Relaxed point defects in SrSeCaTe (Pmmn)

Each is one defect in a periodic cell, named by the atoms that it adds and removes. Nearby atoms may have rearranged, and its site needn't be the most stable one. Unless it was free, the lattice is the bulk crystal's, which may come from another functional.

Se in place of one Sr atom (Ca12Se13Sr11Te12, charge +1, atomic moments summing to 0.7 μB), relaxed in r2SCAN+rVV10:
48
Lattice="0 6.2929 -8.9144 0 -6.2929 -8.9144 -13.3241 0 0" pbc="T T T"
Te -10.244 1.571 -14.681
Te -0.864 1.572 -14.685
Ca -10.008 -1.646 -14.633
Ca -5.554 -1.574 -14.622
Ca -1.098 -1.646 -14.633
Te -5.554 1.578 -14.425
Te -12.215 -1.541 -12.358
Te -7.802 -1.517 -12.366
Te -3.305 -1.516 -12.366
Ca -12.217 1.574 -12.043
Ca -7.663 1.575 -12.016
Ca -3.444 1.575 -12.015
Se -9.983 -4.719 -10.076
Se -5.555 -4.718 -10.131
Se -1.125 -4.719 -10.077
Se -9.968 1.572 -10.117
Se -1.14 1.572 -10.116
Sr -5.553 -1.585 -9.953
Se -5.554 1.574 -10.014
Sr -5.554 4.734 -9.952
Sr -10.017 -1.617 -9.936
Sr -1.09 -1.618 -9.936
Sr -10.02 4.764 -9.934
Sr -1.086 4.765 -9.934
Sr -7.761 -4.718 -7.97
Sr -3.347 -4.718 -7.971
Sr -12.216 1.574 -7.885
Se -7.775 -1.578 -7.755
Se -3.332 -1.578 -7.755
Sr -7.796 1.575 -7.849
Sr -3.311 1.574 -7.849
Se -7.775 4.727 -7.756
Se -3.332 4.727 -7.756
Se -12.215 -1.478 -7.742
Se -12.215 4.617 -7.743
Se -12.214 -4.707 -7.492
Ca -5.554 -1.565 -5.707
Ca -10.003 -1.505 -5.714
Ca -1.104 -1.504 -5.714
Te -10.017 1.57 -5.471
Te -5.553 1.578 -5.482
Te -1.092 1.57 -5.471
Te -12.215 -1.606 -3.445
Te -7.801 -1.627 -3.45
Te -3.306 -1.627 -3.449
Ca -7.795 1.574 -3.239
Ca -3.313 1.574 -3.238
Ca -12.216 1.572 -3.131

Se in place of one Sr atom (Ca12Se13Sr11Te12, charge -1, atomic moments summing to 0.6 μB), relaxed in r2SCAN+rVV10:
48
Lattice="0 6.2929 -8.9144 0 -6.2929 -8.9144 -13.3241 0 0" pbc="T T T"
Ca -10.025 -1.557 -14.61
Ca -5.552 -1.563 -14.602
Ca -1.034 -1.606 -14.617
Te -10.007 1.547 -14.43
Te -1.045 1.517 -14.354
Te -5.514 1.569 -14.446
Te -12.21 -1.623 -12.279
Te -7.764 -1.584 -12.321
Te -3.319 -1.565 -12.341
Ca -7.799 1.552 -12.176
Ca -12.114 1.538 -12.145
Ca -3.352 1.583 -12.136
Se -1.191 -4.936 -10.307
Se -9.855 -4.752 -10.174
Se -5.502 -4.718 -10.057
Se -9.97 1.535 -10.069
Se -1.106 1.548 -10.091
Se -5.531 1.57 -10.077
Sr -10.008 -1.69 -9.881
Sr -5.556 -1.582 -9.934
Sr -1.126 -1.531 -9.927
Sr -1.03 4.633 -9.884
Sr -5.521 4.73 -9.911
Sr -10.019 4.771 -9.88
Se -13.302 -3.829 -8.39
Sr -7.821 -4.739 -7.887
Sr -3.208 -4.686 -7.887
Sr -12.196 1.602 -7.863
Sr -7.783 1.556 -7.911
Sr -3.304 1.579 -7.871
Se -7.745 -1.59 -7.729
Se -3.352 -1.544 -7.731
Se -12.195 4.631 -7.713
Se -7.749 4.699 -7.735
Se -3.297 4.721 -7.73
Se -12.125 -1.44 -7.606
Ca -5.543 -1.589 -5.673
Ca -1.078 -1.621 -5.689
Ca -9.933 -1.64 -5.626
Te -9.953 1.543 -5.498
Te -1.1 1.538 -5.456
Te -5.567 1.571 -5.538
Te -12.186 -1.615 -3.398
Te -7.725 -1.597 -3.372
Te -3.3 -1.57 -3.395
Ca -3.434 1.584 -3.302
Ca -12.09 1.523 -3.182
Ca -7.742 1.56 -3.222

Se in place of one Sr atom (Ca12Se13Sr11Te12, charge -3, atomic moments summing to 0.6 μB), relaxed in r2SCAN+rVV10:
48
Lattice="0 6.2929 -8.9144 0 -6.2929 -8.9144 -13.3241 0 0" pbc="T T T"
Ca -5.552 -1.604 -14.562
Ca -10.049 -1.528 -14.609
Ca -1.06 -1.526 -14.61
Te -5.557 1.514 -14.439
Te -10.003 1.577 -14.377
Te -1.105 1.582 -14.388
Te -12.217 -1.54 -12.351
Te -7.779 -1.605 -12.301
Te -3.321 -1.604 -12.297
Ca -7.816 1.522 -12.155
Ca -3.29 1.522 -12.157
Ca -12.219 1.573 -12.167
Se -9.602 -4.914 -10.315
Se -1.501 -4.903 -10.298
Se -5.557 -4.745 -10.058
Se -9.998 1.542 -10.081
Se -5.554 1.539 -10.064
Se -1.11 1.541 -10.084
Sr -5.552 -1.619 -9.934
Sr -10.005 4.737 -9.897
Sr -5.558 4.704 -9.924
Sr -1.105 4.74 -9.895
Sr -10.119 -1.781 -9.832
Sr -0.968 -1.806 -9.816
Se -12.166 -3.658 -8.74
Sr -7.865 -4.759 -7.885
Sr -3.259 -4.763 -7.882
Sr -7.848 1.528 -7.904
Sr -3.256 1.525 -7.907
Sr -12.218 1.738 -7.868
Se -7.775 -1.608 -7.731
Se -3.334 -1.611 -7.729
Se -12.217 4.743 -7.737
Se -7.756 4.671 -7.718
Se -3.355 4.669 -7.719
Se -12.233 -1.144 -7.482
Ca -5.556 -1.654 -5.69
Ca -10.034 -1.588 -5.649
Ca -1.089 -1.581 -5.637
Te -5.551 1.519 -5.624
Te -9.995 1.603 -5.452
Te -1.115 1.606 -5.448
Te -7.738 -1.643 -3.427
Te -3.377 -1.64 -3.422
Te -12.219 -1.545 -3.349
Ca -7.654 1.531 -3.333
Ca -3.451 1.534 -3.324
Ca -12.216 1.639 -2.784

Se in place of one Ca atom (Ca11Se13Sr12Te12, charge +2), relaxed in r2SCAN+rVV10:
48
Lattice="0 6.2929 -8.9144 0 -6.2929 -8.9144 -13.3241 0 0" pbc="T T T"
Ca -9.972 -1.614 -14.629
Ca -5.552 -1.58 -14.587
Ca -1.132 -1.614 -14.63
Te -5.554 1.569 -14.433
Te -10.174 1.569 -14.204
Te -0.931 1.571 -14.202
Te -12.214 -1.37 -12.36
Te -7.781 -1.57 -12.337
Te -3.323 -1.57 -12.336
Se -12.219 1.572 -12.344
Ca -7.726 1.57 -12.086
Ca -3.382 1.57 -12.087
Se -10.061 1.571 -10.177
Se -1.037 1.571 -10.183
Se -10.02 -4.722 -10.102
Se -5.553 -4.723 -10.077
Se -1.084 -4.722 -10.102
Sr -5.552 -1.573 -9.95
Se -5.551 1.571 -10.036
Sr -5.553 4.713 -9.951
Sr -9.982 -1.565 -9.934
Sr -1.122 -1.566 -9.935
Sr -9.982 4.706 -9.935
Sr -1.121 4.707 -9.935
Sr -12.214 -4.722 -7.944
Sr -7.753 -4.722 -7.93
Sr -3.354 -4.722 -7.932
Sr -12.212 1.571 -7.938
Sr -7.784 1.57 -7.87
Sr -3.322 1.57 -7.87
Se -12.214 -1.591 -7.744
Se -7.797 -1.601 -7.736
Se -3.307 -1.6 -7.737
Se -12.214 4.733 -7.744
Se -7.797 4.742 -7.736
Se -3.307 4.741 -7.737
Ca -5.552 -1.573 -5.673
Ca -9.972 -1.538 -5.716
Ca -1.133 -1.537 -5.715
Te -10.046 1.571 -5.467
Te -5.553 1.569 -5.517
Te -1.058 1.571 -5.47
Te -12.213 -1.785 -3.448
Te -7.781 -1.584 -3.423
Te -3.323 -1.584 -3.423
Ca -12.215 1.573 -3.229
Ca -7.766 1.57 -3.244
Ca -3.34 1.57 -3.244

Se in place of one Ca atom (Ca11Se13Sr12Te12, charge -2), loosely relaxed in r2SCAN+rVV10:
48
Lattice="0 6.2929 -8.9144 0 -6.2929 -8.9144 -13.3241 0 0" pbc="T T T"
Ca -9.908 -1.523 -14.737
Ca -1.171 -1.528 -14.723
Ca -5.549 -1.498 -14.604
Te -9.97 1.562 -14.44
Te -5.552 1.621 -14.378
Te -1.134 1.563 -14.445
Te -12.184 -1.986 -12.689
Te -7.788 -1.538 -12.352
Te -3.31 -1.542 -12.351
Ca -7.834 1.624 -12.117
Ca -3.261 1.619 -12.115
Se -12.281 0.186 -11.413
Se -9.99 -4.686 -10.071
Se -5.553 -4.681 -10.102
Se -1.115 -4.691 -10.071
Se -5.549 1.597 -10.083
Sr -5.553 -1.526 -9.962
Sr -10.09 -1.41 -10.031
Sr -1.044 -1.44 -10.006
Sr -9.99 4.714 -9.986
Sr -5.548 4.736 -9.978
Sr -1.11 4.716 -9.981
Se -9.693 1.729 -9.878
Se -1.406 1.736 -9.867
Sr -12.212 1.561 -8.091
Sr -7.773 -4.661 -7.886
Sr -3.335 -4.666 -7.885
Sr -12.212 -4.708 -7.841
Se -7.762 -1.537 -7.767
Se -3.351 -1.539 -7.76
Sr -7.679 1.597 -7.789
Sr -3.425 1.598 -7.785
Se -12.209 4.73 -7.817
Se -7.697 4.775 -7.77
Se -3.397 4.775 -7.762
Se -12.214 -1.593 -7.726
Ca -10.031 -1.618 -5.684
Ca -1.072 -1.619 -5.681
Ca -5.555 -1.547 -5.712
Te -10.031 1.569 -5.525
Te -1.074 1.561 -5.529
Te -5.554 1.63 -5.378
Te -7.765 -1.519 -3.45
Te -12.213 -1.733 -3.409
Te -3.337 -1.523 -3.449
Ca -12.218 1.306 -3.184
Ca -7.837 1.615 -3.212
Ca -3.269 1.61 -3.215

Se in place of one Ca atom (Ca11Se13Sr12Te12, charge -4), loosely relaxed in r2SCAN+rVV10:
48
Lattice="0 6.2929 -8.9144 0 -6.2929 -8.9144 -13.3241 0 0" pbc="T T T"
Ca -5.552 -1.605 -14.657
Ca -10.044 -1.51 -14.629
Ca -1.06 -1.508 -14.626
Te -9.962 1.607 -14.459
Te -1.141 1.607 -14.462
Te -5.552 1.507 -14.419
Te -7.745 -1.642 -12.384
Te -3.361 -1.64 -12.385
Te -12.212 -1.433 -12.36
Ca -7.804 1.51 -12.132
Ca -3.299 1.512 -12.134
Se -12.216 2.449 -10.947
Sr -0.912 4.409 -10.151
Se -9.99 -4.74 -10.096
Se -5.552 -4.742 -10.11
Se -1.115 -4.74 -10.094
Se -5.552 1.568 -10.11
Sr -10.192 4.406 -10.149
Sr -9.984 -1.573 -10.002
Sr -5.551 -1.564 -9.96
Sr -1.12 -1.571 -10.003
Sr -5.553 4.684 -9.977
Se -9.428 1.309 -9.858
Se -1.679 1.314 -9.857
Sr -12.214 1.546 -8.203
Sr -7.795 -4.779 -7.913
Sr -3.309 -4.776 -7.913
Sr -12.215 -4.747 -7.878
Se -12.215 -1.605 -7.841
Se -7.739 4.697 -7.79
Se -3.366 4.698 -7.79
Se -7.698 -1.65 -7.738
Se -3.407 -1.649 -7.738
Sr -7.595 1.562 -7.742
Sr -3.51 1.562 -7.741
Se -12.215 4.773 -7.721
Ca -5.552 -1.663 -5.696
Ca -10.027 -1.561 -5.749
Ca -1.077 -1.559 -5.75
Te -9.968 1.652 -5.594
Te -1.138 1.653 -5.596
Te -5.55 1.505 -5.311
Te -12.214 -1.061 -3.744
Te -7.779 -1.607 -3.449
Te -3.326 -1.605 -3.447
Ca -12.216 1.817 -3.294
Ca -7.875 1.523 -3.22
Ca -3.228 1.526 -3.22

Se in place of one Ca atom (Ca11Se13Sr12Te12, charge +1, atomic moments summing to 0.6 μB), relaxed in r2SCAN+rVV10:
48
Lattice="0 6.2929 -8.9144 0 -6.2929 -8.9144 -13.3241 0 0" pbc="T T T"
Ca -9.952 -1.579 -14.645
Ca -5.552 -1.57 -14.588
Ca -1.12 -1.618 -14.629
Te -9.936 1.571 -14.462
Te -5.499 1.572 -14.41
Te -0.932 1.569 -14.185
Te -12.203 -1.35 -12.368
Se -12.277 1.567 -12.402
Te -7.774 -1.576 -12.337
Te -3.318 -1.574 -12.339
Ca -7.768 1.571 -12.122
Ca -3.379 1.57 -12.014
Se -10.022 -4.723 -10.126
Se -5.531 -4.722 -10.094
Se -1.082 -4.723 -10.083
Se -10.007 1.569 -10.127
Sr -5.548 -1.566 -9.953
Se -5.589 1.571 -10.039
Sr -5.547 4.707 -9.954
Sr -9.974 -1.544 -9.944
Sr -1.125 -1.523 -9.931
Se -1.288 1.57 -9.949
Sr -9.974 4.683 -9.945
Sr -1.125 4.663 -9.931
Sr -12.251 1.571 -7.978
Sr -12.18 -4.722 -7.93
Sr -7.721 -4.722 -7.938
Sr -3.348 -4.722 -7.932
Sr -7.799 1.57 -7.878
Se -12.213 -1.587 -7.753
Se -7.764 -1.582 -7.755
Sr -3.388 1.57 -7.809
Se -12.213 4.73 -7.754
Se -7.765 4.723 -7.756
Se -3.319 -1.618 -7.718
Se -3.319 4.759 -7.718
Ca -9.953 -1.571 -5.729
Ca -5.552 -1.58 -5.673
Ca -1.12 -1.533 -5.713
Te -10.066 1.572 -5.493
Te -5.59 1.571 -5.469
Te -1.071 1.571 -5.454
Te -12.204 -1.803 -3.453
Te -7.773 -1.576 -3.424
Te -3.317 -1.58 -3.425
Ca -12.22 1.567 -3.235
Ca -7.802 1.571 -3.241
Ca -3.332 1.57 -3.231

Se in place of one Ca atom (Ca11Se13Sr12Te12, charge -1, atomic moments summing to 0.6 μB), relaxed in r2SCAN+rVV10:
48
Lattice="0 6.2929 -8.9144 0 -6.2929 -8.9144 -13.3241 0 0" pbc="T T T"
Ca -9.899 -1.505 -14.746
Ca -1.195 -1.51 -14.743
Ca -5.55 -1.523 -14.605
Te -9.984 1.565 -14.429
Te -5.553 1.605 -14.403
Te -1.122 1.563 -14.432
Te -12.204 -1.815 -12.61
Te -7.8 -1.546 -12.344
Te -3.3 -1.546 -12.343
Ca -7.81 1.609 -12.157
Ca -3.295 1.608 -12.159
Se -12.239 0.392 -11.339
Se -9.995 -4.69 -10.078
Se -5.553 -4.688 -10.102
Se -1.109 -4.692 -10.078
Se -5.552 1.59 -10.091
Sr -10.046 -1.493 -9.953
Sr -5.551 -1.538 -9.964
Sr -10.004 4.715 -9.996
Sr -5.55 4.736 -9.989
Sr -1.099 4.716 -9.994
Sr -1.062 -1.502 -9.948
Se -9.769 1.658 -9.945
Se -1.334 1.659 -9.945
Sr -12.213 1.56 -8.009
Sr -7.776 -4.678 -7.887
Sr -3.33 -4.68 -7.887
Sr -12.213 -4.72 -7.835
Se -7.771 -1.543 -7.761
Se -3.335 -1.544 -7.76
Sr -7.701 1.589 -7.818
Sr -3.404 1.588 -7.818
Se -12.212 4.719 -7.808
Se -7.717 4.749 -7.791
Se -3.383 4.747 -7.789
Se -12.214 -1.59 -7.721
Ca -10.028 -1.611 -5.668
Ca -5.553 -1.555 -5.709
Ca -1.076 -1.612 -5.668
Te -10.034 1.612 -5.504
Te -1.071 1.608 -5.505
Te -5.553 1.613 -5.422
Te -12.215 -1.696 -3.415
Te -7.769 -1.531 -3.449
Te -3.334 -1.531 -3.449
Ca -12.216 1.352 -3.186
Ca -7.816 1.606 -3.217
Ca -3.29 1.605 -3.217

Se in place of one Ca atom (Ca11Se13Sr12Te12, charge -3, atomic moments summing to 0.6 μB), relaxed in r2SCAN+rVV10:
48
Lattice="0 6.2929 -8.9144 0 -6.2929 -8.9144 -13.3241 0 0" pbc="T T T"
Ca -5.552 -1.61 -14.645
Ca -10.041 -1.529 -14.607
Ca -1.063 -1.528 -14.608
Te -9.971 1.587 -14.453
Te -1.133 1.59 -14.451
Te -5.553 1.507 -14.399
Te -7.755 -1.641 -12.373
Te -3.35 -1.642 -12.372
Te -12.214 -1.438 -12.327
Ca -7.825 1.51 -12.128
Ca -3.281 1.51 -12.128
Se -12.21 2.693 -11.191
Se -9.987 -4.762 -10.088
Se -5.552 -4.76 -10.113
Se -1.118 -4.761 -10.089
Se -5.553 1.548 -10.098
Sr -10.123 4.502 -10.08
Sr -0.98 4.5 -10.08
Sr -9.985 -1.592 -9.985
Sr -5.552 -1.591 -9.967
Sr -1.119 -1.591 -9.986
Sr -5.552 4.67 -9.976
Se -9.552 1.343 -9.863
Se -1.551 1.345 -9.865
Sr -12.214 1.594 -8.25
Sr -7.784 -4.782 -7.901
Sr -3.32 -4.782 -7.901
Sr -12.214 -4.738 -7.865
Se -12.214 -1.586 -7.829
Sr -7.639 1.543 -7.763
Sr -3.466 1.543 -7.765
Se -7.75 4.684 -7.782
Se -3.355 4.684 -7.783
Se -7.703 -1.648 -7.748
Se -3.401 -1.647 -7.749
Se -12.214 4.755 -7.72
Ca -9.991 -1.589 -5.773
Ca -1.115 -1.587 -5.775
Ca -5.552 -1.665 -5.696
Te -10.014 1.616 -5.59
Te -1.092 1.618 -5.591
Te -5.552 1.502 -5.35
Te -12.217 -1.128 -3.715
Te -7.784 -1.614 -3.447
Te -3.322 -1.614 -3.447
Ca -12.215 1.801 -3.261
Ca -7.864 1.52 -3.233
Ca -3.241 1.52 -3.232

Te in place of one Sr atom (Ca12Se12Sr11Te13, charge -2), loosely relaxed in r2SCAN+rVV10:
48
Lattice="0 6.2929 -8.9144 0 -6.2929 -8.9144 -13.3241 0 0" pbc="T T T"
Ca -5.591 -1.589 -14.607
Ca -1.06 -1.574 -14.62
Ca -10.033 -1.529 -14.623
Te -5.533 1.536 -14.456
Te -10.002 1.572 -14.421
Te -1.179 1.48 -14.21
Te -3.409 -1.63 -12.373
Te -12.209 -1.584 -12.344
Te -7.8 -1.595 -12.306
Ca -7.81 1.529 -12.169
Ca -12.177 1.555 -12.167
Ca -3.379 1.542 -12.11
Se -1.296 -4.95 -10.323
Se -9.761 -4.816 -10.221
Sr -1.202 -1.49 -10.055
Se -9.989 1.533 -10.083
Se -5.562 1.543 -10.052
Se -1.118 1.577 -10.053
Se -5.5 -4.744 -10.043
Sr -10.11 -1.762 -9.855
Sr -5.577 -1.618 -9.934
Sr -5.497 4.712 -9.906
Sr -1.063 4.677 -9.906
Sr -10.013 4.753 -9.895
Te -12.865 -3.572 -8.492
Sr -7.818 -4.762 -7.891
Sr -3.135 -4.703 -7.873
Sr -7.824 1.525 -7.905
Sr -3.299 1.561 -7.865
Sr -12.203 1.702 -7.865
Se -3.349 -1.561 -7.76
Se -7.751 -1.615 -7.728
Se -12.204 4.706 -7.735
Se -7.757 4.674 -7.743
Se -3.319 4.697 -7.722
Se -11.967 -1.234 -7.454
Ca -1.025 -1.719 -5.759
Ca -5.524 -1.63 -5.686
Ca -9.859 -1.612 -5.552
Te -5.571 1.535 -5.561
Te -1.099 1.527 -5.473
Te -9.971 1.585 -5.461
Te -12.189 -1.595 -3.386
Te -7.682 -1.619 -3.353
Te -3.315 -1.623 -3.432
Ca -3.407 1.521 -3.303
Ca -7.702 1.548 -3.244
Ca -12.17 1.567 -3.077

Te in place of one Sr atom (Ca12Se12Sr11Te13, charge -4), loosely relaxed in r2SCAN+rVV10:
48
Lattice="0 6.2929 -8.9144 0 -6.2929 -8.9144 -13.3241 0 0" pbc="T T T"
Ca -5.556 -1.552 -14.574
Ca -10.047 -1.552 -14.542
Ca -1.072 -1.55 -14.544
Te -5.567 1.545 -14.469
Te -9.969 1.557 -14.292
Te -1.149 1.565 -14.316
Te -12.224 -1.561 -12.283
Te -7.761 -1.567 -12.291
Te -3.342 -1.57 -12.284
Ca -12.221 1.568 -12.133
Ca -7.805 1.56 -12.125
Ca -3.307 1.556 -12.134
Se -9.397 -4.833 -10.502
Se -1.676 -4.848 -10.441
Se -5.556 -4.723 -10.057
Se -10.014 1.609 -10.085
Se -5.553 1.564 -10.069
Se -1.093 1.606 -10.093
Sr -5.553 -1.615 -9.917
Sr -5.565 4.747 -9.924
Sr -10.18 -1.916 -9.768
Sr -10.114 4.936 -9.821
Sr -1.018 4.892 -9.828
Sr -0.906 -1.95 -9.738
Te -12.163 -4.331 -8.709
Sr -3.209 1.546 -7.96
Sr -7.885 1.559 -7.955
Sr -7.936 -4.725 -7.905
Sr -3.228 -4.74 -7.897
Sr -12.214 1.697 -7.89
Se -7.782 -1.589 -7.728
Se -3.328 -1.598 -7.724
Se -7.78 4.711 -7.719
Se -3.345 4.7 -7.719
Se -12.228 4.636 -7.567
Se -12.222 -1.153 -7.479
Te -5.532 1.548 -5.763
Ca -10.054 -1.59 -5.653
Ca -5.559 -1.64 -5.675
Ca -1.062 -1.582 -5.647
Te -9.959 1.597 -5.478
Te -1.14 1.598 -5.462
Ca -7.516 1.572 -3.458
Te -12.22 -1.563 -3.354
Te -7.747 -1.616 -3.413
Te -3.37 -1.617 -3.408
Ca -3.553 1.569 -3.425
Ca -12.195 1.577 -2.839

Te in place of one Sr atom (Ca12Se12Sr11Te13, charge -1, atomic moments summing to 0.6 μB), relaxed in r2SCAN+rVV10:
48
Lattice="0 6.2929 -8.9144 0 -6.2929 -8.9144 -13.3241 0 0" pbc="T T T"
Ca -5.567 -1.576 -14.608
Ca -1.048 -1.61 -14.619
Ca -10.028 -1.545 -14.611
Te -10.009 1.559 -14.429
Te -5.531 1.555 -14.449
Te -1.094 1.499 -14.318
Te -3.343 -1.589 -12.359
Te -12.215 -1.622 -12.276
Te -7.77 -1.587 -12.326
Ca -7.805 1.545 -12.173
Ca -12.133 1.537 -12.145
Ca -3.377 1.565 -12.124
Se -1.252 -4.931 -10.315
Se -9.84 -4.757 -10.197
Se -5.519 -4.731 -10.061
Se -9.981 1.542 -10.076
Se -1.111 1.549 -10.092
Se -5.548 1.556 -10.074
Sr -1.171 -1.537 -9.971
Sr -9.996 -1.687 -9.891
Sr -5.562 -1.597 -9.941
Sr -5.515 4.717 -9.909
Sr -1.058 4.661 -9.912
Sr -10.016 4.773 -9.893
Te -13.008 -3.759 -8.246
Sr -7.828 -4.749 -7.89
Sr -3.236 -4.706 -7.898
Sr -7.799 1.548 -7.911
Sr -3.31 1.569 -7.883
Sr -12.203 1.668 -7.876
Se -7.737 -1.599 -7.73
Se -3.347 -1.559 -7.746
Se -12.207 4.681 -7.726
Se -7.758 4.691 -7.74
Se -3.305 4.708 -7.728
Se -12.009 -1.328 -7.529
Ca -5.536 -1.606 -5.682
Ca -1.088 -1.632 -5.704
Ca -9.864 -1.626 -5.579
Te -1.104 1.533 -5.479
Te -9.97 1.561 -5.494
Te -5.569 1.554 -5.55
Te -12.191 -1.62 -3.407
Te -7.703 -1.602 -3.359
Te -3.316 -1.608 -3.421
Ca -3.42 1.545 -3.302
Ca -12.141 1.521 -3.168
Ca -7.736 1.558 -3.239

Te in place of one Sr atom (Ca12Se12Sr11Te13, charge -3, atomic moments summing to 0.6 μB), relaxed in r2SCAN+rVV10:
48
Lattice="0 6.2929 -8.9144 0 -6.2929 -8.9144 -13.3241 0 0" pbc="T T T"
Ca -5.557 -1.552 -14.561
Ca -10.038 -1.545 -14.563
Ca -1.079 -1.544 -14.563
Te -9.997 1.577 -14.382
Te -5.552 1.569 -14.37
Te -1.105 1.579 -14.396
Te -12.219 -1.561 -12.294
Te -7.78 -1.557 -12.291
Te -3.333 -1.556 -12.289
Ca -12.215 1.575 -12.157
Ca -7.842 1.573 -12.128
Ca -3.262 1.572 -12.136
Se -9.39 -4.737 -10.307
Se -1.678 -4.736 -10.294
Se -5.55 -4.72 -10.055
Se -10.018 1.581 -10.08
Se -5.556 1.572 -10.073
Se -1.091 1.577 -10.085
Sr -5.559 -1.593 -9.92
Sr -5.56 4.739 -9.918
Sr -10.147 -1.835 -9.802
Sr -0.97 -1.82 -9.805
Sr -0.987 4.94 -9.812
Sr -10.13 4.953 -9.81
Te -12.16 -4.686 -8.997
Sr -12.215 1.588 -7.88
Sr -7.859 1.571 -7.943
Sr -3.25 1.571 -7.95
Sr -7.782 -4.723 -7.832
Sr -3.328 -4.723 -7.842
Se -7.777 -1.574 -7.713
Se -3.339 -1.573 -7.715
Se -7.775 4.716 -7.71
Se -3.342 4.714 -7.712
Se -12.225 4.524 -7.565
Se -12.226 -1.335 -7.549
Ca -5.556 -1.601 -5.65
Te -5.545 1.57 -5.689
Ca -10.037 -1.593 -5.647
Ca -1.08 -1.591 -5.648
Te -9.963 1.579 -5.462
Te -1.15 1.578 -5.465
Te -12.22 -1.573 -3.373
Te -7.774 -1.589 -3.382
Te -3.338 -1.59 -3.379
Ca -7.569 1.575 -3.39
Ca -3.523 1.575 -3.368
Ca -12.228 1.575 -3.102

Te in place of one Ca atom (Ca11Se12Sr12Te13, charge -2), relaxed in r2SCAN+rVV10:
48
Lattice="0 6.2929 -8.9144 0 -6.2929 -8.9144 -13.3241 0 0" pbc="T T T"
Ca -9.856 -1.532 -14.77
Ca -5.524 -1.509 -14.61
Ca -1.064 -1.519 -14.65
Te -1.179 1.612 -14.599
Te -9.965 1.557 -14.446
Te -5.537 1.611 -14.394
Te -11.999 -1.957 -12.641
Te -3.292 -1.576 -12.354
Te -7.762 -1.541 -12.363
Ca -7.803 1.614 -12.146
Ca -3.181 1.581 -12.149
Te -12.826 0.458 -11.449
Se -9.982 -4.691 -10.096
Se -5.564 -4.694 -10.137
Se -1.114 -4.707 -10.109
Se -5.509 1.587 -10.112
Sr -5.561 -1.534 -9.983
Sr -10.107 -1.388 -10.045
Sr -9.977 4.702 -10.008
Sr -5.513 4.72 -9.992
Sr -1.09 4.8 -9.968
Sr -1.145 -1.621 -9.896
Se -9.681 1.689 -9.94
Se -1.426 1.863 -9.805
Sr -12.194 1.559 -8.114
Sr -12.177 -4.711 -7.877
Sr -7.773 -4.669 -7.908
Sr -3.383 -4.692 -7.941
Se -7.767 -1.552 -7.788
Se -3.393 -1.538 -7.751
Sr -7.67 1.583 -7.839
Sr -3.446 1.603 -7.766
Se -12.173 4.733 -7.82
Se -7.667 4.762 -7.802
Se -12.205 -1.596 -7.74
Se -3.365 4.771 -7.745
Ca -10.021 -1.62 -5.695
Ca -5.567 -1.56 -5.713
Ca -1.059 -1.6 -5.681
Te -9.999 1.552 -5.573
Te -1.079 1.564 -5.559
Te -5.576 1.616 -5.396
Te -7.752 -1.527 -3.452
Te -3.322 -1.545 -3.461
Te -12.207 -1.699 -3.418
Ca -12.213 1.351 -3.255
Ca -3.277 1.587 -3.256
Ca -7.847 1.614 -3.232

Te in place of one Ca atom (Ca11Se12Sr12Te13, charge -4), relaxed in r2SCAN+rVV10:
48
Lattice="0 6.2929 -8.9144 0 -6.2929 -8.9144 -13.3241 0 0" pbc="T T T"
Ca -10.031 -1.537 -14.652
Ca -1.076 -1.536 -14.653
Ca -5.552 -1.581 -14.64
Te -9.94 1.57 -14.507
Te -1.163 1.573 -14.499
Te -5.555 1.526 -14.4
Te -7.758 -1.62 -12.373
Te -3.348 -1.618 -12.371
Te -12.215 -1.504 -12.44
Ca -7.83 1.533 -12.118
Ca -3.284 1.533 -12.118
Te -12.208 2.195 -11.23
Se -9.996 -4.724 -10.089
Se -5.554 -4.741 -10.115
Se -1.109 -4.722 -10.09
Se -5.553 1.562 -10.1
Sr -10.161 4.426 -10.134
Sr -0.939 4.421 -10.138
Sr -5.554 -1.554 -9.953
Sr -10.027 -1.513 -10.016
Sr -1.079 -1.512 -10.016
Sr -5.552 4.676 -9.977
Se -9.396 1.365 -9.779
Se -1.701 1.37 -9.789
Sr -12.212 1.557 -8.154
Sr -7.78 -4.76 -7.925
Sr -3.326 -4.76 -7.925
Sr -12.216 -4.747 -7.884
Se -12.215 -1.597 -7.826
Se -12.214 4.743 -7.767
Se -7.733 4.706 -7.789
Se -3.374 4.706 -7.788
Se -7.707 -1.636 -7.742
Se -3.398 -1.634 -7.744
Sr -7.566 1.577 -7.693
Sr -3.536 1.576 -7.697
Ca -5.553 -1.654 -5.705
Ca -10.019 -1.584 -5.748
Ca -1.086 -1.583 -5.748
Te -9.971 1.625 -5.581
Te -1.132 1.625 -5.579
Te -5.55 1.513 -5.259
Te -12.215 -1.077 -3.716
Te -3.327 -1.597 -3.451
Te -7.778 -1.597 -3.45
Ca -12.214 1.786 -3.257
Ca -7.89 1.541 -3.207
Ca -3.215 1.542 -3.205
